Relaxed structures from a DFT study of these cases:
- tricarbonyl(trimethylenemethane)ruthenium adsorbed on amorphous InGaZnO4 with 6.9 OH per nm²
- the reaction O-H* + Ru(tmm)(CO)3 → O-Ru(CO)3(tmm·H)* (Ru(tmm)(CO)3 = tricarbonyl(trimethylenemethane)ruthenium) on amorphous InGaZnO4 with 6.9 OH per nm²
- the reaction Ru(tmm)(CO)3 → Ru(tmm)(CO)2* + CO (Ru(tmm)(CO)3 = tricarbonyl(trimethylenemethane)ruthenium) on amorphous InGaZnO4 with 6.9 OH per nm²

They can include metastable forms and reference structures, such as a clean host or a free molecule. Learned potentials proposed many of the starting structures, and made any amorphous part.

A slab (C6Ga12H20In12O57RuZn12), relaxed in r2SCAN+rVV10 with the first 49 atoms held:
120
Lattice="10.829 0 0 0.3179 10.7511 0 0 0 32.5" pbc="T T F"
H 6.159 1.301 6.038
H 9.985 6.903 6
O 6.706 1.677 6.732
H 1.832 8.44 6.737
O 10.09 6.826 6.95
O 8.868 9.608 7.05
H 6.772 5.285 7.134
O 2.513 8.651 7.381
H 3.297 10.146 7.561
Zn 3.717 7.121 7.902
Zn 6.086 3.032 8.03
O 6.423 4.947 7.963
O 2.601 5.678 8.016
In 7.698 0.346 8.124
Zn 0.766 6.134 8.088
Ga 9.493 8.29 8.071
O 3.888 10.652 8.162
O 5.386 7.717 8.442
O 4.489 2.702 9.114
O 0.259 7.92 9.051
O 1.716 3.176 9.243
Zn 1.709 9.127 9.236
Ga 4.83 9.322 9.173
O 7.258 2.042 9.269
In 2.622 1.39 9.402
H 9.552 5.044 9.396
O 10.501 5.272 9.447
O 6.345 10.305 9.376
O 8.415 7.617 9.45
In 3.377 4.463 9.578
In 6.727 6.307 9.645
O 9.246 10.39 9.787
O 0.994 0.127 9.881
O 3.435 8.628 10.243
In 5.629 1.426 10.6
O 8.09 4.944 10.619
O 4.987 5.459 10.582
Ga 10.218 0.599 10.681
O 9.913 2.411 10.734
Zn 8.079 2.971 10.749
In 10.23 7.105 10.838
In 7.68 9.351 10.783
In 0.573 3.853 10.89
O 3.678 0.929 11.12
O 2.184 5.177 11.183
Zn 4.381 7.154 11.381
O 6.286 7.765 11.385
O 6.467 2.804 11.964
Zn 2.419 8.978 11.968
O 0.569 8.497 11.887
O 6.58 0.074 11.969
O 1.539 2.357 12.119
O 10.403 5.537 12.215
Zn 5.677 4.579 12.291
Ga 8.682 4.974 12.436
O 8.774 8.326 12.42
O 9.974 0.343 12.523
Ga 2.893 1.196 12.862
O 3.29 7.317 12.903
Ga 7.132 7.554 13.095
Ga 10.28 9.338 13.079
O 8.914 3.28 13.17
O 7.19 5.721 13.218
In 2.296 5.434 13.281
O 3.025 10.115 13.331
In 10.764 2.174 13.454
In 6.52 1.258 13.588
O 4.255 4.613 13.652
O 4.44 1.659 13.874
Zn 4.075 8.616 14.147
O 5.974 8.502 14.17
O 1.647 1.358 14.473
O 0.989 4.068 14.533
Ga 4.733 3.253 14.756
O 10.803 9.628 14.828
O 1.311 6.598 14.854
O 7.415 0.037 15.05
O 6.596 2.949 14.975
Ga 8.395 3.319 14.971
Zn 1.877 10.314 15.188
H 1.851 7.282 15.304
O 8.358 7.903 15.278
O 9.728 2.097 15.433
O 9.137 4.901 15.462
Ga 7.027 9.179 15.526
O 2.896 8.701 15.741
Zn 9.203 0.314 15.756
Ga 0.209 5.339 15.758
In 1.546 2.588 16.113
Zn 10.263 8.407 16.206
O 3.662 3.164 16.286
Ga 8.441 6.371 16.293
H 3.35 8.775 16.588
O 10.197 6.669 16.913
O 1.424 0.694 17.022
H 3.932 3.733 17.019
O 6.857 6.031 17.125
O 6.205 8.908 17.13
O 0.933 4.281 17.202
O 9.895 9.996 17.339
H 6.447 6.874 17.383
H 0.668 0.472 17.581
H 6.136 9.706 17.662
O 6.735 1.692 17.816
C 6.764 2.829 18.032
H 0.396 4.273 18.006
H 9.231 9.937 18.03
H 4.163 5.684 18.694
Ru 6.818 4.547 18.791
C 8.653 4.421 19.103
H 3.996 3.915 19.186
C 4.597 4.818 19.187
O 9.765 4.247 19.381
H 5.932 7.082 19.774
C 5.474 5.026 20.294
C 6.3 6.183 20.258
H 5.621 2.891 20.697
C 6.161 3.83 20.721
H 7.038 6.325 21.038
H 6.902 3.917 21.506
